Relaxed structures from a DFT study of Si substituting for Co at the coincidence interface of Si-terminated CoSi2(111) with N-terminated wurtzite AlN(000-1)

They can include metastable forms and reference structures, such as a clean host or a free molecule. Learned potentials proposed many of the starting structures, and made any amorphous part.

A periodic cell (Al52Co35N52Si73), relaxed in r2SCAN with the first 53 atoms held:
212
Lattice="11.2757 0 0 -5.6379 9.765 0 -1.1469 0.1713 22.6088" pbc="T T T"
Co 1.336 0.037 0.411
Co 5.09 0.062 0.425
Co 3.143 3.246 0.444
Co -0.554 3.274 0.433
Co -2.417 6.636 0.377
Co 5.113 6.554 0.401
Co 3.284 9.759 0.373
Co 6.971 3.286 0.582
Si -0.534 5.492 1.172
Si 3.195 5.456 1.185
Si 1.358 8.713 1.197
Si 5.07 2.213 1.343
Si 8.859 2.172 1.307
Si 6.989 5.485 1.274
Si 5.119 8.709 1.316
Si -2.42 8.757 1.317
Si 1.305 2.182 1.351
N 0.176 6.709 19.482
N 4.488 2.232 19.63
N 7.559 2.936 19.614
N -0.649 3.712 19.625
N 2.351 4.533 19.625
N 5.415 5.24 19.62
N -2.798 5.924 19.609
N 3.19 7.514 19.621
N -2.012 8.928 19.637
N 0.988 9.7 19.614
N 9.715 0.719 19.677
N 1.488 1.466 19.693
N -5.023 8.213 19.681
Al 6.229 1.706 20.177
Al 4.09 4 20.186
Al 7.144 4.7 20.184
Al -1.04 5.482 20.207
Al 1.856 6.281 20.202
Al -0.272 8.388 20.196
Al 3.259 0.918 20.273
Al -1.973 2.517 20.271
Al 1.117 3.248 20.291
Al 4.889 6.96 20.266
Al -3.301 7.631 20.295
Al 2.716 9.279 20.291
Al 0.179 0.21 20.4
Si 0.177 4.501 22.486
Si -5.459 7.832 22.547
Si 2.111 7.807 22.468
Si -1.71 7.852 22.473
Si -1.66 1.294 22.553
Si 2.057 1.276 22.568
Si 5.848 1.311 22.583
Si 3.943 4.515 22.59
Si -3.594 4.557 22.588
Co 0.189 6.721 22.59
Si 8.869 0.024 2.74
Si -2.414 6.57 2.744
Si 1.352 6.558 2.713
Si 5.097 6.55 2.749
Si 1.342 0.035 2.785
Si 5.095 0.046 2.77
Si -0.528 3.263 2.773
Si 3.212 3.259 2.797
Si 6.975 3.265 2.84
Co -0.503 5.471 3.432
Co 3.2 5.46 3.453
Co 6.974 5.47 3.51
Co 1.342 8.714 3.468
Co 1.34 2.18 3.63
Co 5.093 2.176 3.631
Co 8.873 2.162 3.561
Co -2.415 8.732 3.571
Co 5.089 8.72 3.554
Si -2.396 4.377 4.168
Si 1.344 4.371 4.308
Si 5.08 4.381 4.282
Si -4.304 7.636 4.279
Si -0.53 7.633 4.278
Si 3.204 7.623 4.295
Si -0.539 1.098 4.382
Si 3.217 1.106 4.444
Si 6.996 1.091 4.372
Si -0.494 5.475 5.728
Si 3.196 5.455 5.744
Si 8.9 2.137 5.82
Si 6.97 5.489 5.752
Si -2.409 8.724 5.846
Si 1.353 8.715 5.779
Si 5.054 8.738 5.818
Si 1.361 2.172 5.906
Si 5.109 2.157 5.89
Co -2.393 4.387 6.413
Co 5.083 4.401 6.611
Co -0.508 7.618 6.579
Co 3.178 7.609 6.596
Co -4.333 7.672 6.578
Co 1.365 4.405 6.67
Co -0.547 1.079 6.816
Co 7.087 1.075 6.813
Co 3.231 1.08 6.875
Si -0.558 3.337 7.142
Si 7.041 3.316 7.075
Si -2.44 6.521 7.138
Si 5.054 6.559 7.108
Si 3.209 3.283 7.312
Si -4.289 9.754 7.331
Si -0.491 9.755 7.302
Si 1.303 6.567 7.392
Si 3.257 9.618 7.568
Si -2.363 4.169 8.716
Si 5.287 3.696 8.755
Si -4.471 7.156 8.757
Si 3.19 7.267 8.827
Si -0.692 7.399 8.84
Si 1.337 4.55 8.914
Si 6.984 0.518 9.017
Si -0.625 0.991 9.041
Co 7.221 2.74 9.235
Co 5.044 5.845 9.238
Co 3.577 2.393 9.397
Co -0.418 3.231 9.378
Co -2.575 6.271 9.367
Co -1.079 9.615 9.471
Co 1.351 6.51 10.038
Si 7.02 4.882 10.18
Co 2.818 9.004 10.196
Si 9.062 2.213 10.33
Si -0.748 5.353 10.317
Si 5.545 1.784 10.362
Si 1.437 2.691 10.42
Si 3.635 4.403 10.355
Si -2.904 8.147 10.419
Si 0.516 8.527 10.542
Si -5.086 9.529 10.536
Si 2.874 0.761 10.61
Si 4.842 7.565 10.559
N 6.059 1.763 12.146
N 9.216 2.406 12.132
N 7.059 4.782 12.053
N -1.048 5.416 12.141
N 1.13 3.126 12.193
N 3.978 4.102 12.155
N 1.896 6.238 12.216
N -3.191 7.799 12.219
N 0.206 0.19 12.285
N 4.931 7.083 12.292
N -0.134 8.505 12.258
N 2.75 9.266 12.278
N 3.163 0.932 12.382
Al 7.457 2.993 12.638
Al -2.819 5.971 12.62
Al -0.671 3.637 12.658
Al 5.335 5.296 12.715
Al 9.703 0.663 12.771
Al 4.384 2.312 12.802
Al 2.271 4.539 12.806
Al 0.227 6.71 12.767
Al 3.125 7.519 12.781
Al 1.079 9.825 12.831
Al 1.455 1.429 12.934
Al -4.969 8.226 12.886
Al -1.876 8.993 12.865
N 7.525 2.981 14.57
N -0.687 3.688 14.58
N 5.369 5.238 14.624
N -2.86 5.968 14.56
N 9.735 0.72 14.671
N 4.474 2.263 14.683
N 2.317 4.473 14.686
N 0.159 6.729 14.666
N 3.201 7.493 14.691
N -4.999 8.226 14.735
N -1.967 8.981 14.722
N 1.035 9.784 14.704
N 1.461 1.46 14.773
Al -2.005 2.469 15.214
Al 7.113 4.732 15.198
Al -1.135 5.446 15.182
Al 1.905 6.239 15.241
Al 0.163 0.209 15.329
Al 3.211 0.97 15.305
Al 6.225 1.763 15.257
Al 1.025 3.224 15.287
Al 4.06 4.009 15.271
Al 4.934 6.985 15.264
Al -3.264 7.701 15.272
Al -0.238 8.487 15.266
Al 2.78 9.251 15.259
N 6.234 1.735 17.148
N -1.992 2.468 17.121
N 7.121 4.719 17.108
N -1.129 5.443 17.075
N 1.919 6.237 17.119
N -0.263 8.483 17.134
N 0.172 0.209 17.205
N 3.207 0.96 17.186
N 1.047 3.221 17.169
N 4.077 3.993 17.159
N 4.946 6.985 17.156
N -3.29 7.702 17.157
N 2.774 9.252 17.152
Al 0.17 6.713 17.634
Al 4.496 2.231 17.743
Al 7.557 2.966 17.72
Al -0.687 3.714 17.731
Al 2.335 4.5 17.736
Al 5.394 5.24 17.728
Al -2.835 5.952 17.718
Al 3.203 7.498 17.728
Al -1.997 8.959 17.745
Al 1.03 9.728 17.724
Al 9.714 0.72 17.778
Al 1.471 1.466 17.792
Al -5.023 8.221 17.782

A periodic cell (Al52Co35N52Si73), relaxed in r2SCAN with the first 53 atoms held:
212
Lattice="11.2757 0 0 -5.6379 9.765 0 -1.1469 0.1713 22.6088" pbc="T T T"
Co 1.336 0.037 0.411
Co 5.09 0.062 0.425
Co 3.143 3.246 0.444
Co -0.554 3.274 0.433
Co -2.417 6.636 0.377
Co 5.113 6.554 0.401
Co 3.284 9.759 0.373
Co 6.971 3.286 0.582
Si -0.534 5.492 1.172
Si 3.195 5.456 1.185
Si 1.358 8.713 1.197
Si 5.07 2.213 1.343
Si 8.859 2.172 1.307
Si 6.989 5.485 1.274
Si 5.119 8.709 1.316
Si -2.42 8.757 1.317
Si 1.305 2.182 1.351
N 0.176 6.709 19.482
N 4.488 2.232 19.63
N 7.559 2.936 19.614
N -0.649 3.712 19.625
N 2.351 4.533 19.625
N 5.415 5.24 19.62
N -2.798 5.924 19.609
N 3.19 7.514 19.621
N -2.012 8.928 19.637
N 0.988 9.7 19.614
N 9.715 0.719 19.677
N 1.488 1.466 19.693
N -5.023 8.213 19.681
Al 6.229 1.706 20.177
Al 4.09 4 20.186
Al 7.144 4.7 20.184
Al -1.04 5.482 20.207
Al 1.856 6.281 20.202
Al -0.272 8.388 20.196
Al 3.259 0.918 20.273
Al -1.973 2.517 20.271
Al 1.117 3.248 20.291
Al 4.889 6.96 20.266
Al -3.301 7.631 20.295
Al 2.716 9.279 20.291
Al 0.179 0.21 20.4
Si 0.177 4.501 22.486
Si -5.459 7.832 22.547
Si 2.111 7.807 22.468
Si -1.71 7.852 22.473
Si -1.66 1.294 22.553
Si 2.057 1.276 22.568
Si 5.848 1.311 22.583
Si 3.943 4.515 22.59
Si -3.594 4.557 22.588
Co 0.189 6.721 22.59
Si 8.871 0.026 2.741
Si -2.418 6.571 2.742
Si 1.354 6.56 2.706
Si 1.339 0.043 2.788
Si 5.092 0.047 2.77
Si -0.526 3.262 2.771
Si 3.214 3.266 2.795
Si 6.971 3.269 2.841
Si 5.093 6.557 2.753
Co -0.497 5.469 3.429
Co 3.192 5.467 3.469
Co 6.969 5.479 3.51
Co 1.346 8.715 3.472
Co 1.348 2.193 3.631
Co 5.089 2.176 3.634
Co 8.874 2.163 3.563
Co -2.423 8.734 3.566
Co 5.088 8.729 3.568
Si -2.4 4.382 4.151
Si -0.539 7.638 4.243
Si 1.345 4.369 4.333
Si 5.079 4.387 4.28
Si -4.31 7.648 4.302
Si 3.211 7.635 4.308
Si -0.527 1.11 4.393
Si 3.21 1.104 4.449
Si 6.996 1.095 4.365
Si -0.504 5.473 5.716
Si 8.889 2.13 5.82
Si 3.192 5.467 5.761
Si 6.937 5.508 5.755
Si -2.442 8.732 5.839
Si 1.348 8.729 5.786
Si 5.105 2.145 5.891
Si 1.376 2.164 5.911
Si 5.071 8.769 5.854
Co -2.421 4.396 6.384
Co -0.526 7.616 6.525
Co 5.067 4.409 6.605
Co 3.17 7.631 6.624
Co -4.344 7.695 6.619
Co -0.514 1.139 6.798
Co 7.079 1.073 6.817
Co 1.375 4.416 6.76
Co 3.201 1.043 6.891
Si 7.03 3.317 7.066
Si -0.587 3.365 7.08
Si -2.47 6.514 7.097
Si 5.058 6.572 7.138
Si 3.24 3.237 7.289
Si 1.301 6.58 7.275
Si -0.496 9.757 7.287
Si 3.314 9.682 7.548
Si -4.323 9.736 7.625
Si 5.275 3.694 8.733
Si -2.398 4.163 8.699
Si -0.931 7.528 8.723
Si -4.55 7.34 8.852
Si 3.203 7.338 8.9
Si -0.57 0.962 9.047
Si 1.662 4.192 9.016
Si 7.068 0.52 9.065
Co 7.2 2.76 9.218
Co -0.428 3.253 9.277
Co 5.011 5.858 9.261
Co -2.619 6.297 9.339
Co 3.521 2.397 9.397
Co -1.026 9.651 9.46
Co 3.427 9.453 9.979
Si 6.997 4.904 10.168
Si 9.054 2.159 10.3
Si -0.794 5.333 10.268
Si 1.468 6.419 10.3
Co -4.928 9.499 10.347
Si 5.556 1.805 10.353
Si 1.209 2.327 10.413
Si 3.722 4.362 10.382
Si 4.952 7.685 10.509
Si -3.007 8.135 10.49
Si 2.883 0.696 10.612
Si 0.39 8.5 10.574
N 7.06 4.786 12.046
N 6.066 1.764 12.142
N 9.208 2.418 12.108
N 1.084 3.048 12.149
N -1.042 5.404 12.121
N 1.893 6.221 12.116
N 3.988 4.078 12.17
N 4.937 7.11 12.227
N 2.765 9.272 12.208
N 0.218 0.187 12.347
N -3.154 7.763 12.27
N -0.148 8.49 12.3
N 3.177 0.925 12.387
Al 7.462 2.996 12.627
Al -2.814 5.95 12.643
Al 9.739 0.658 12.731
Al -0.685 3.611 12.653
Al 5.339 5.316 12.692
Al 4.396 2.287 12.813
Al 2.251 4.456 12.753
Al 0.192 6.699 12.803
Al 3.164 7.55 12.751
Al -4.953 8.266 12.835
Al 1.104 9.828 12.811
Al -1.886 8.993 12.897
Al 1.452 1.381 12.952
N 7.526 2.977 14.564
N -0.687 3.681 14.576
N 2.305 4.468 14.637
N 5.367 5.24 14.605
N -2.85 5.949 14.575
N 9.728 0.716 14.662
N 4.481 2.254 14.691
N 0.173 6.71 14.669
N 3.196 7.478 14.652
N -4.995 8.206 14.719
N -1.963 8.974 14.748
N 1.044 9.776 14.687
N 1.478 1.459 14.794
Al -2.006 2.457 15.208
Al 7.109 4.724 15.195
Al -1.134 5.427 15.195
Al 1.917 6.224 15.243
Al 4.943 6.985 15.248
Al 2.787 9.249 15.245
Al 0.165 0.196 15.3
Al 3.216 0.966 15.319
Al 6.233 1.756 15.252
Al 1.024 3.213 15.282
Al 4.06 4.006 15.25
Al -3.271 7.691 15.268
Al -0.229 8.485 15.266
N 6.238 1.729 17.145
N -1.99 2.465 17.119
N 4.074 3.991 17.144
N 7.117 4.714 17.106
N -1.125 5.439 17.081
N 1.926 6.229 17.113
N 4.942 6.982 17.146
N -0.255 8.476 17.132
N 2.776 9.243 17.142
N 0.173 0.204 17.193
N 3.213 0.957 17.198
N 1.05 3.223 17.166
N -3.29 7.696 17.158
Al 0.174 6.708 17.636
Al 4.499 2.229 17.74
Al 7.558 2.962 17.718
Al -0.686 3.709 17.732
Al 2.338 4.494 17.737
Al 5.392 5.238 17.724
Al -2.837 5.948 17.717
Al 3.207 7.495 17.728
Al -1.995 8.952 17.743
Al 1.035 9.723 17.723
Al 9.718 0.715 17.77
Al 1.471 1.46 17.785
Al -5.023 8.22 17.775

A periodic cell (Al52Co35N52Si73), relaxed in r2SCAN with the first 53 atoms held:
212
Lattice="11.2757 0 0 -5.6379 9.765 0 -1.1469 0.1713 22.6088" pbc="T T T"
Co 1.336 0.037 0.411
Co 5.09 0.062 0.425
Co 3.143 3.246 0.444
Co -0.554 3.274 0.433
Co -2.417 6.636 0.377
Co 5.113 6.554 0.401
Co 3.284 9.759 0.373
Co 6.971 3.286 0.582
Si -0.534 5.492 1.172
Si 3.195 5.456 1.185
Si 1.358 8.713 1.197
Si 5.07 2.213 1.343
Si 8.859 2.172 1.307
Si 6.989 5.485 1.274
Si 5.119 8.709 1.316
Si -2.42 8.757 1.317
Si 1.305 2.182 1.351
N 0.176 6.709 19.482
N 4.488 2.232 19.63
N 7.559 2.936 19.614
N -0.649 3.712 19.625
N 2.351 4.533 19.625
N 5.415 5.24 19.62
N -2.798 5.924 19.609
N 3.19 7.514 19.621
N -2.012 8.928 19.637
N 0.988 9.7 19.614
N 9.715 0.719 19.677
N 1.488 1.466 19.693
N -5.023 8.213 19.681
Al 6.229 1.706 20.177
Al 4.09 4 20.186
Al 7.144 4.7 20.184
Al -1.04 5.482 20.207
Al 1.856 6.281 20.202
Al -0.272 8.388 20.196
Al 3.259 0.918 20.273
Al -1.973 2.517 20.271
Al 1.117 3.248 20.291
Al 4.889 6.96 20.266
Al -3.301 7.631 20.295
Al 2.716 9.279 20.291
Al 0.179 0.21 20.4
Si 0.177 4.501 22.486
Si -5.459 7.832 22.547
Si 2.111 7.807 22.468
Si -1.71 7.852 22.473
Si -1.66 1.294 22.553
Si 2.057 1.276 22.568
Si 5.848 1.311 22.583
Si 3.943 4.515 22.59
Si -3.594 4.557 22.588
Co 0.189 6.721 22.59
Si 8.866 0.026 2.743
Si -2.423 6.575 2.741
Si 1.351 6.559 2.714
Si 1.335 0.039 2.788
Si 5.091 0.05 2.777
Si -0.531 3.262 2.771
Si 3.204 3.271 2.799
Si 6.966 3.27 2.845
Si 5.096 6.566 2.754
Co -0.51 5.471 3.419
Co 3.203 5.481 3.463
Co 6.967 5.48 3.513
Co 1.345 8.711 3.479
Co 1.333 2.181 3.629
Co 5.076 2.184 3.633
Co 8.872 2.163 3.569
Co -2.423 8.738 3.567
Co 5.081 8.736 3.594
Si -2.402 4.386 4.158
Si 1.345 4.379 4.294
Si 5.076 4.393 4.295
Si -4.307 7.649 4.302
Si -0.542 7.633 4.256
Si 3.207 7.633 4.335
Si -0.535 1.118 4.412
Si 6.983 1.095 4.355
Si 3.196 1.108 4.455
Si -0.504 5.482 5.708
Si 8.884 2.16 5.825
Si 3.2 5.491 5.761
Si 6.941 5.519 5.759
Si -2.441 8.736 5.845
Si 1.337 8.698 5.793
Si 1.351 2.162 5.916
Si 5.077 2.173 5.888
Si 5.078 8.792 5.89
Co -2.429 4.406 6.397
Co -0.53 7.608 6.543
Co 1.375 4.42 6.607
Co 5.075 4.426 6.633
Co -4.333 7.709 6.616
Co 3.166 7.639 6.695
Co 7.04 1.086 6.761
Co 3.175 1.064 6.896
Co -0.543 1.157 6.919
Si 7.02 3.32 7.077
Si -0.553 3.411 7.111
Si -2.454 6.528 7.117
Si 5.069 6.59 7.15
Si -0.541 9.74 7.237
Si 3.194 3.28 7.285
Si 1.278 6.536 7.435
Si 3.24 9.727 7.404
Si -4.328 9.739 7.69
Si -2.406 4.164 8.694
Si 5.269 3.686 8.751
Si -0.741 7.33 8.78
Si -4.49 7.398 8.838
Si 1.431 4.325 8.893
Si 6.821 0.515 8.957
Si 3.185 7.123 8.967
Si -0.649 0.881 9.177
Co 7.192 2.709 9.244
Co -0.493 3.145 9.3
Co 5.077 5.847 9.263
Co -2.618 6.259 9.337
Co 3.441 2.509 9.42
Co -1.061 9.61 9.418
Co 1.213 6.43 9.916
Si 7.012 4.883 10.188
Si 3.012 9.297 10.237
Si 5.463 1.8 10.342
Si -0.786 5.278 10.28
Co -4.851 9.421 10.272
Si 9.04 2.251 10.351
Si 1.243 2.415 10.402
Si 3.686 4.46 10.373
Si 5.059 7.622 10.509
Si -2.932 8.106 10.485
Si 0.359 8.419 10.524
Si 2.891 0.714 10.585
N 6.047 1.754 12.127
N 7.063 4.775 12.06
N -1.053 5.366 12.121
N 2.794 9.261 12.091
N 9.198 2.396 12.153
N 1.095 3.057 12.151
N 3.986 4.11 12.156
N 1.91 6.209 12.185
N 4.959 7.117 12.229
N 0.224 0.187 12.31
N -3.123 7.754 12.273
N -0.123 8.472 12.258
N 3.186 0.92 12.371
Al 7.444 2.989 12.642
Al -2.801 5.938 12.65
Al -0.675 3.601 12.669
Al 5.346 5.314 12.701
Al 0.23 6.661 12.739
Al 3.154 7.473 12.739
Al 9.778 0.667 12.761
Al 4.38 2.304 12.801
Al 2.248 4.487 12.764
Al -4.922 8.276 12.823
Al 1.075 9.822 12.776
Al 1.461 1.381 12.93
Al -1.863 8.989 12.884
N 7.521 2.972 14.571
N -0.683 3.67 14.586
N 5.369 5.242 14.61
N -2.849 5.943 14.58
N 0.165 6.709 14.644
N 3.207 7.497 14.64
N 1.063 9.768 14.648
N 9.723 0.701 14.655
N 4.483 2.256 14.681
N 2.314 4.454 14.656
N -4.982 8.21 14.708
N -1.949 8.977 14.736
N 1.478 1.452 14.778
Al 6.232 1.748 15.243
Al -2.008 2.456 15.209
Al 7.111 4.724 15.201
Al -1.126 5.428 15.189
Al 1.913 6.224 15.212
Al 4.952 6.991 15.244
Al 0.176 0.19 15.3
Al 3.219 0.965 15.31
Al 1.032 3.207 15.284
Al 4.062 4.005 15.256
Al -3.258 7.69 15.261
Al -0.221 8.47 15.25
Al 2.788 9.241 15.262
N 6.238 1.721 17.137
N -1.99 2.459 17.118
N 4.08 3.989 17.148
N 7.12 4.712 17.109
N -1.121 5.437 17.078
N 1.929 6.231 17.097
N 4.946 6.984 17.142
N -0.249 8.476 17.121
N 2.776 9.242 17.146
N 0.174 0.203 17.189
N 3.214 0.955 17.19
N 1.052 3.217 17.168
N -3.285 7.696 17.153
Al 0.179 6.707 17.631
Al 4.5 2.226 17.739
Al 7.558 2.958 17.717
Al -0.683 3.707 17.73
Al 2.339 4.495 17.732
Al 5.394 5.238 17.724
Al -2.833 5.948 17.716
Al 3.208 7.49 17.727
Al -1.991 8.952 17.74
Al 1.034 9.72 17.726
Al 9.721 0.714 17.774
Al 1.473 1.458 17.787
Al -5.019 8.218 17.775

A periodic cell (Al52Co35N52Si73), relaxed in r2SCAN with the first 53 atoms held:
212
Lattice="11.2757 0 0 -5.6379 9.765 0 -1.1469 0.1713 22.6088" pbc="T T T"
Co 1.336 0.037 0.411
Co 5.09 0.062 0.425
Co 3.143 3.246 0.444
Co -0.554 3.274 0.433
Co -2.417 6.636 0.377
Co 5.113 6.554 0.401
Co 3.284 9.759 0.373
Co 6.971 3.286 0.582
Si -0.534 5.492 1.172
Si 3.195 5.456 1.185
Si 1.358 8.713 1.197
Si 5.07 2.213 1.343
Si 8.859 2.172 1.307
Si 6.989 5.485 1.274
Si 5.119 8.709 1.316
Si -2.42 8.757 1.317
Si 1.305 2.182 1.351
N 0.176 6.709 19.482
N 4.488 2.232 19.63
N 7.559 2.936 19.614
N -0.649 3.712 19.625
N 2.351 4.533 19.625
N 5.415 5.24 19.62
N -2.798 5.924 19.609
N 3.19 7.514 19.621
N -2.012 8.928 19.637
N 0.988 9.7 19.614
N 9.715 0.719 19.677
N 1.488 1.466 19.693
N -5.023 8.213 19.681
Al 6.229 1.706 20.177
Al 4.09 4 20.186
Al 7.144 4.7 20.184
Al -1.04 5.482 20.207
Al 1.856 6.281 20.202
Al -0.272 8.388 20.196
Al 3.259 0.918 20.273
Al -1.973 2.517 20.271
Al 1.117 3.248 20.291
Al 4.889 6.96 20.266
Al -3.301 7.631 20.295
Al 2.716 9.279 20.291
Al 0.179 0.21 20.4
Si 0.177 4.501 22.486
Si -5.459 7.832 22.547
Si 2.111 7.807 22.468
Si -1.71 7.852 22.473
Si -1.66 1.294 22.553
Si 2.057 1.276 22.568
Si 5.848 1.311 22.583
Si 3.943 4.515 22.59
Si -3.594 4.557 22.588
Co 0.189 6.721 22.59
Si 8.877 0.029 2.74
Si -2.419 6.579 2.744
Si 1.352 6.563 2.704
Si 5.102 6.565 2.749
Si 1.347 0.036 2.784
Si 5.094 0.05 2.769
Si -0.527 3.26 2.773
Si 3.205 3.263 2.796
Si 6.97 3.275 2.842
Co -0.504 5.473 3.415
Co 3.2 5.471 3.44
Co 6.969 5.485 3.521
Co 1.345 8.722 3.461
Co 1.336 2.171 3.638
Co 5.083 2.182 3.638
Co 8.874 2.164 3.569
Co -2.412 8.737 3.584
Co 5.101 8.739 3.575
Si -2.395 4.388 4.144
Si 1.345 4.369 4.288
Si 5.073 4.4 4.278
Si -0.527 7.627 4.267
Si 3.221 7.63 4.275
Si -4.307 7.655 4.323
Si -0.537 1.11 4.431
Si 6.994 1.101 4.356
Si 3.201 1.106 4.456
Si -0.496 5.478 5.702
Si 3.189 5.476 5.728
Si 1.4 8.703 5.74
Si 8.881 2.151 5.829
Si 6.943 5.53 5.773
Si 1.351 2.124 5.942
Si 5.088 2.207 5.883
Si -2.435 8.719 5.858
Si 5.088 8.781 5.87
Co -2.417 4.412 6.372
Co 1.369 4.38 6.609
Co 5.049 4.421 6.617
Co -0.47 7.591 6.579
Co 3.189 7.633 6.571
Co -4.324 7.7 6.658
Co 7.061 1.099 6.838
Co -0.565 1.129 6.912
Co 3.21 1.059 6.96
Si -0.574 3.385 7.103
Si 7.015 3.365 7.075
Si 5.06 6.582 7.149
Si -0.449 9.717 7.056
Si -2.429 6.512 7.156
Si 3.191 3.282 7.298
Si 1.338 6.507 7.317
Si 3.238 9.645 7.534
Si -4.374 9.743 7.731
Si -2.384 4.303 8.689
Si 5.212 3.789 8.787
Si 3.159 7.311 8.787
Si -0.876 7.742 8.807
Si 1.434 4.364 8.89
Si -4.586 7.384 8.887
Si 4.291 0.423 9.071
Si 7.088 0.651 9.09
Si -0.75 0.869 9.178
Co 7.204 2.898 9.234
Co -0.489 3.217 9.301
Co 4.962 5.937 9.292
Co 3.446 2.481 9.444
Co -2.551 6.42 9.401
Si 7.005 5.001 10.194
Co 1.86 6.135 10.235
Co 2.884 9.049 10.173
Si 9.011 2.304 10.321
Si -0.687 5.37 10.275
Co -4.902 9.488 10.301
Si 5.604 1.956 10.364
Si 1.222 2.468 10.427
Si 3.581 4.475 10.435
Si 0.733 8.198 10.388
Si 4.877 7.764 10.54
Si -3.144 8.086 10.62
Si 2.728 0.705 10.671
N 6.051 1.764 12.124
N 9.184 2.419 12.119
N 7.058 4.802 12.062
N -1.029 5.398 12.109
N -0.121 8.455 12.07
N 1.087 3.067 12.178
N 3.992 4.086 12.195
N 4.942 7.127 12.244
N 2.764 9.255 12.241
N 0.196 0.191 12.332
N 1.935 6.202 12.295
N 3.182 0.916 12.385
N -3.194 7.748 12.365
Al 7.446 3.005 12.649
Al 9.726 0.66 12.744
Al -0.683 3.619 12.665
Al 5.332 5.331 12.711
Al -2.8 5.937 12.671
Al 0.232 6.692 12.75
Al 1.069 9.785 12.728
Al 4.383 2.301 12.81
Al 2.261 4.474 12.815
Al 3.159 7.519 12.792
Al -1.838 8.965 12.847
Al -4.982 8.278 12.878
Al 1.433 1.383 12.955
N 7.516 2.976 14.571
N -0.688 3.679 14.584
N 5.367 5.245 14.624
N -2.845 5.936 14.592
N 0.159 6.726 14.646
N 1.025 9.763 14.633
N 9.72 0.722 14.665
N 4.48 2.251 14.685
N 2.311 4.446 14.695
N 3.209 7.491 14.693
N -5.002 8.216 14.749
N -1.944 8.972 14.71
N 1.474 1.45 14.794
Al 6.227 1.739 15.237
Al -2.012 2.462 15.213
Al 7.106 4.724 15.208
Al -1.125 5.435 15.195
Al 1.911 6.227 15.223
Al 2.772 9.252 15.238
Al 0.155 0.199 15.316
Al 3.22 0.957 15.305
Al 1.024 3.205 15.297
Al 4.064 4.002 15.266
Al 4.942 6.988 15.273
Al -3.262 7.694 15.252
Al -0.228 8.48 15.263
N 6.237 1.722 17.136
N -1.993 2.467 17.122
N 7.118 4.713 17.115
N -1.12 5.439 17.083
N 1.921 6.231 17.108
N -3.284 7.698 17.15
N -0.255 8.477 17.13
N 2.768 9.25 17.14
N 0.168 0.206 17.203
N 3.212 0.952 17.189
N 1.046 3.215 17.178
N 4.08 3.986 17.157
N 4.944 6.981 17.165
Al 0.177 6.709 17.635
Al 4.5 2.224 17.737
Al 7.555 2.959 17.717
Al -0.687 3.709 17.733
Al 2.337 4.495 17.731
Al 5.392 5.236 17.729
Al -2.834 5.95 17.714
Al 3.201 7.496 17.721
Al -1.994 8.951 17.742
Al 1.032 9.723 17.724
Al 9.712 0.716 17.771
Al 1.471 1.457 17.787
Al -5.021 8.219 17.774
